Relaxed crystal structures

BaYO(BO3) (P-6m2), relaxed in r2SCAN:
{"group": "P-6m2", "cell": {"a": 5.107, "c": 4.44}, "sites": [["Ba", "1a", 0, 0, 0], ["Y", "1d", "1/3", "2/3", 0.5], ["B", "1f", "2/3", "1/3", 0.5], ["O", "1c", "1/3", "2/3", 0], ["O", "3k", 0.8209, 0.1791, 0.5]]}

BaYO(BO3) (P-6), relaxed in r2SCAN:
{"group": "P-6", "cell": {"a": 5.144, "c": 4.431}, "sites": [["Ba", "1a", 0, 0, 0], ["Y", "1d", "1/3", "2/3", 0.5], ["B", "1f", "2/3", "1/3", 0.5], ["O", "1c", "1/3", "2/3", 0], ["O", "3k", 0.3628, 0.141, 0.5]]}
